Relaxed structures: F-43m ZnTe(100) on I4/mmm BaO2(001)

4 cells of ZnTe(100) on 5 of BaO2(001), with [01-1] along [120]; the film is strained by −1.5% and −1.5% in the plane and +1.8% along its normal. The learned potential PET-MAD placed the film on the substrate, for up to three pairs of terminations. DFT then relaxed up to 6 Å on each side of the interface, with the rest of the substrate held and the rest of the film rigid, and the same atoms of each slab alone.

The interface (30 Ba, 60 O, 24 Te and 24 Zn atoms), relaxed in r2SCAN+rVV10:
138
Lattice="3.7904 7.5807 0 -7.5807 3.7904 0 0 0 50.4" pbc="T T F"
O -3.794 3.781 6.732
O -0.004 3.781 6.732
O -3.794 7.572 6.732
O -0.004 7.572 6.732
O 3.787 7.572 6.732
Ba -1.901 1.881 7.491
Ba -5.691 5.672 7.491
Ba -1.901 5.672 7.491
Ba 1.89 5.672 7.491
Ba -1.901 9.462 7.491
O -3.797 3.783 8.226
O -0.006 3.783 8.226
O -3.797 7.573 8.226
O -0.006 7.573 8.226
O 3.784 7.573 8.226
O -1.898 1.896 10.129
O -5.688 5.687 10.129
O -1.898 5.687 10.129
O 1.892 5.687 10.129
O -1.898 9.477 10.129
Ba -3.794 3.784 10.871
Ba -0.003 3.784 10.871
Ba -3.794 7.574 10.871
Ba -0.003 7.574 10.871
Ba 3.787 7.574 10.871
O -1.895 1.895 11.608
O -5.686 5.686 11.608
O -1.895 5.686 11.608
O 1.895 5.686 11.608
O -1.895 9.476 11.608
O 0 0 13.524
O -3.79 3.79 13.524
O 0 3.79 13.524
O -3.79 7.581 13.524
O 0 7.581 13.524
Ba -1.895 1.895 14.269
Ba -5.686 5.686 14.269
Ba -1.895 5.686 14.269
Ba 1.895 5.686 14.269
Ba -1.895 9.476 14.269
O 0 0 15.014
O -3.79 3.79 15.014
O 0 3.79 15.014
O -3.79 7.581 15.014
O 0 7.581 15.014
O -1.895 1.895 16.931
O -5.686 5.686 16.931
O -1.895 5.686 16.931
O 1.895 5.686 16.931
O -1.895 9.476 16.931
Ba 0 0 17.676
Ba -3.79 3.79 17.676
Ba 0 3.79 17.676
Ba -3.79 7.581 17.676
Ba 0 7.581 17.676
O -1.895 1.895 18.421
O -5.686 5.686 18.421
O -1.895 5.686 18.421
O 1.895 5.686 18.421
O -1.895 9.476 18.421
O 0 0 20.337
O -3.79 3.79 20.337
O 0 3.79 20.337
O -3.79 7.581 20.337
O 0 7.581 20.337
Ba -1.895 1.895 21.077
Ba -5.677 5.69 21.083
Ba -1.901 5.686 21.059
Ba 1.901 5.686 21.06
Ba -1.903 9.472 21.084
O -7.53 3.798 21.821
O -3.84 3.784 21.821
O 0.024 3.766 21.813
O -3.791 7.581 21.823
O -0.022 7.607 21.813
O -1.896 5.651 23.615
O 1.898 5.726 23.616
O -1.893 1.897 23.678
O -5.719 5.807 23.94
O -1.865 9.357 23.938
Ba -0.07 3.858 24.419
Ba 0.071 7.52 24.419
Ba -3.743 3.784 24.518
Ba 3.746 7.589 24.52
Ba -3.791 7.582 24.566
O 1.898 5.64 25.103
O -1.897 5.736 25.103
O -1.893 1.897 25.165
O -5.649 5.554 25.418
O -1.92 9.61 25.415
Zn -6.262 6.285 27.298
Zn -1.321 8.876 27.3
Te 1.985 4.818 28.008
Te -1.987 6.554 28.009
Te -0.138 0.618 28.093
Te -3.658 3.176 28.092
Zn -1.897 1.898 29.624
Zn 0 5.687 29.577
Zn -5.688 3.792 29.684
Zn -3.791 7.582 29.657
Te -0.937 3.799 31.165
Te -4.746 5.698 31.21
Te 0.935 7.575 31.165
Te -2.837 9.466 31.209
Zn 0.947 2.845 32.733
Zn -2.844 4.74 32.733
Zn 2.842 6.635 32.733
Zn -0.948 8.53 32.733
Te -0.001 0.949 34.281
Te -3.791 2.845 34.281
Te 1.894 4.74 34.281
Te -1.896 6.635 34.281
Zn -1.896 1.897 35.829
Zn -5.686 3.792 35.829
Zn -0.001 5.687 35.829
Zn -3.791 7.583 35.829
Te -0.949 3.792 37.377
Te -4.739 5.687 37.377
Te 0.947 7.583 37.377
Te -2.844 9.478 37.377
Zn 0.947 2.845 38.925
Zn -2.844 4.74 38.925
Zn 2.842 6.635 38.925
Zn -0.948 8.53 38.925
Te -0.011 0.936 40.473
Te -3.786 2.862 40.472
Te 1.899 4.757 40.472
Te -1.906 6.621 40.473
Zn -1.899 1.898 42.033
Zn -5.691 3.792 42.034
Zn -0.005 5.687 42.034
Zn -3.794 7.583 42.033
Te -0.687 3.659 43.646
Te -5.022 5.828 43.642
Te 0.663 7.724 43.642
Te -2.582 9.345 43.646
Zn -2.856 4.742 43.7
Zn 2.829 6.637 43.7

The strained slab of F-43m ZnTe(100) alone (24 Te and 24 Zn atoms), relaxed in r2SCAN+rVV10:
48
Lattice="3.7904 7.5807 0 -7.5807 3.7904 0 0 0 28.8" pbc="T T F"
Zn 0.946 2.851 6.506
Zn -0.949 8.537 6.507
Te -0.143 0.672 6.576
Te -3.649 3.135 6.577
Te 2.037 5.03 6.576
Te -2.038 6.357 6.576
Zn -1.897 1.901 8.185
Zn -5.687 3.797 8.185
Zn -0.001 5.692 8.184
Zn -3.792 7.587 8.184
Te -0.935 3.79 9.755
Te -4.755 5.699 9.755
Te 0.931 7.595 9.755
Te -2.83 9.475 9.755
Zn 0.945 2.848 11.301
Zn -2.846 4.743 11.301
Zn 2.84 6.638 11.301
Zn -0.951 8.534 11.301
Te -0.003 0.953 12.849
Te -3.793 2.848 12.849
Te 1.892 4.743 12.849
Te -1.898 6.638 12.849
Zn -1.898 1.9 14.397
Zn -5.689 3.796 14.397
Zn -0.003 5.691 14.397
Zn -3.793 7.586 14.397
Te -0.951 3.796 15.945
Te -4.741 5.691 15.945
Te 0.945 7.586 15.945
Te -2.846 9.481 15.945
Zn 0.945 2.848 17.494
Zn -2.846 4.743 17.494
Zn 2.84 6.638 17.494
Zn -0.951 8.534 17.494
Te -0.013 0.939 19.041
Te -3.788 2.865 19.041
Te 1.897 4.76 19.041
Te -1.908 6.625 19.041
Zn -1.901 1.901 20.602
Zn -5.692 3.795 20.602
Zn -0.007 5.69 20.602
Zn -3.796 7.586 20.602
Te -0.689 3.663 22.215
Te -5.024 5.832 22.21
Te 0.661 7.727 22.21
Te -2.584 9.348 22.215
Zn -2.858 4.745 22.269
Zn 2.827 6.64 22.269

The interface (30 Ba, 60 O, 24 Te and 24 Zn atoms), relaxed in r2SCAN+rVV10:
138
Lattice="3.7904 7.5807 0 -7.5807 3.7904 0 0 0 53.76" pbc="T T F"
O -3.794 3.781 6.736
O -0.004 3.781 6.736
O -3.794 7.572 6.736
O -0.004 7.572 6.736
O 3.787 7.572 6.736
Ba -1.901 1.881 7.495
Ba -5.691 5.672 7.495
Ba -1.901 5.672 7.495
Ba 1.89 5.672 7.495
Ba -1.901 9.462 7.495
O -3.797 3.783 8.23
O -0.006 3.783 8.23
O -3.797 7.573 8.23
O -0.006 7.573 8.23
O 3.784 7.573 8.23
O -1.898 1.896 10.133
O -5.688 5.687 10.133
O -1.898 5.687 10.133
O 1.892 5.687 10.133
O -1.898 9.477 10.133
Ba -3.794 3.784 10.875
Ba -0.003 3.784 10.875
Ba -3.794 7.574 10.875
Ba -0.003 7.574 10.875
Ba 3.787 7.574 10.875
O -1.895 1.895 11.612
O -5.686 5.686 11.612
O -1.895 5.686 11.612
O 1.895 5.686 11.612
O -1.895 9.476 11.612
O 0 0 13.528
O -3.79 3.79 13.528
O 0 3.79 13.528
O -3.79 7.581 13.528
O 0 7.581 13.528
Ba -1.895 1.895 14.273
Ba -5.686 5.686 14.273
Ba -1.895 5.686 14.273
Ba 1.895 5.686 14.273
Ba -1.895 9.476 14.273
O 0 0 15.018
O -3.79 3.79 15.018
O 0 3.79 15.018
O -3.79 7.581 15.018
O 0 7.581 15.018
O -1.895 1.895 16.935
O -5.686 5.686 16.935
O -1.895 5.686 16.935
O 1.895 5.686 16.935
O -1.895 9.476 16.935
Ba 0 0 17.68
Ba -3.79 3.79 17.68
Ba 0 3.79 17.68
Ba -3.79 7.581 17.68
Ba 0 7.581 17.68
O -1.895 1.895 18.425
O -5.686 5.686 18.425
O -1.895 5.686 18.425
O 1.895 5.686 18.425
O -1.895 9.476 18.425
O 0 0 20.341
O -3.79 3.79 20.341
O 0 3.79 20.341
O -3.79 7.581 20.341
O 0 7.581 20.341
Ba -1.895 1.894 21.079
Ba -5.686 5.685 21.081
Ba -1.897 5.683 21.078
Ba 1.897 5.684 21.077
Ba -1.898 9.476 21.081
O 0.001 0.001 21.822
O -3.795 3.79 21.821
O 0.001 3.79 21.82
O -3.788 7.575 21.821
O -0.003 7.58 21.82
O -1.901 1.899 23.736
O -1.889 5.672 23.742
O 1.906 5.681 23.726
O -5.697 5.688 23.751
O -1.903 9.468 23.753
Ba -0.007 7.583 24.45
Ba 0 0.003 24.476
Ba -3.801 3.77 24.464
Ba -0.008 3.783 24.457
Ba -3.785 7.573 24.469
O -1.899 1.879 25.225
O -5.683 5.685 25.24
O -1.895 5.681 25.23
O 1.883 5.662 25.212
O -1.904 9.467 25.243
Te -3.689 5.376 27.862
Te 1.868 6.898 27.893
Zn -2.345 4.599 29.812
Zn -5.161 5.844 29.814
Zn 0.61 7.82 29.835
Zn -4.298 10.126 29.858
Te -2.782 2.412 31.236
Te -6.616 4.215 31.256
Te -0.882 6.192 31.287
Te -4.718 7.986 31.295
Zn -0.909 1.432 32.821
Zn -4.707 3.28 32.823
Zn 0.978 5.176 32.837
Zn -2.789 7.105 32.84
Te 0.039 3.301 34.377
Te -3.752 5.196 34.377
Te 1.934 7.091 34.377
Te -1.857 8.986 34.377
Zn -1.857 4.249 35.925
Zn -5.647 6.144 35.925
Zn 0.039 8.039 35.925
Zn -3.752 9.934 35.925
Te -2.804 2.353 37.473
Te -6.595 4.249 37.473
Te -0.909 6.144 37.473
Te -4.699 8.039 37.473
Zn -0.909 1.406 39.022
Zn -4.699 3.301 39.022
Zn 0.986 5.196 39.022
Zn -2.804 7.091 39.022
Te 0.039 3.301 40.57
Te -3.752 5.196 40.57
Te 1.934 7.091 40.57
Te -1.857 8.986 40.57
Zn -1.874 4.258 42.109
Zn -5.63 6.131 42.109
Zn 0.056 8.027 42.109
Zn -3.769 9.944 42.109
Te -2.81 2.353 43.669
Te -6.598 4.25 43.674
Te -0.912 6.145 43.674
Te -4.705 8.038 43.669
Zn -0.665 1.907 45.102
Zn -4.953 2.798 45.1
Zn 0.733 4.693 45.1
Zn -2.56 7.592 45.102
Te 0.024 3.304 47.039
Te -1.872 8.99 47.039

The strained slab of F-43m ZnTe(100) alone (24 Te and 24 Zn atoms), relaxed in r2SCAN+rVV10:
48
Lattice="3.7904 7.5807 0 -7.5807 3.7904 0 0 0 33.6" pbc="T T F"
Te -3.762 5.184 7.211
Te 1.913 7.058 7.21
Zn -2.376 4.495 9.153
Zn -5.147 5.881 9.151
Zn 0.537 7.772 9.15
Zn -4.272 10.178 9.151
Te -2.815 2.341 10.596
Te -6.606 4.238 10.596
Te -0.92 6.133 10.601
Te -4.708 8.028 10.6
Zn -0.913 1.409 12.159
Zn -4.721 3.267 12.158
Zn 0.965 5.162 12.16
Zn -2.807 7.094 12.161
Te 0.026 3.286 13.703
Te -3.764 5.181 13.703
Te 1.921 7.076 13.703
Te -1.869 8.971 13.703
Zn -1.869 4.233 15.251
Zn -5.659 6.128 15.251
Zn 0.026 8.024 15.251
Zn -3.764 9.919 15.251
Te -2.817 2.338 16.799
Te -6.607 4.233 16.799
Te -0.921 6.128 16.799
Te -4.712 8.024 16.799
Zn -0.921 1.391 18.347
Zn -4.712 3.286 18.347
Zn 0.974 5.181 18.347
Zn -2.816 7.076 18.347
Te 0.026 3.286 19.895
Te -3.764 5.181 19.895
Te 1.921 7.076 19.895
Te -1.869 8.971 19.895
Zn -1.886 4.243 21.435
Zn -5.642 6.116 21.435
Zn 0.043 8.011 21.435
Zn -3.782 9.928 21.435
Te -2.822 2.337 22.994
Te -6.61 4.235 23
Te -0.924 6.13 23
Te -4.718 8.023 22.994
Zn -0.677 1.891 24.428
Zn -4.965 2.782 24.426
Zn 0.721 4.678 24.426
Zn -2.573 7.577 24.428
Te 0.011 3.289 26.365
Te -1.884 8.974 26.365
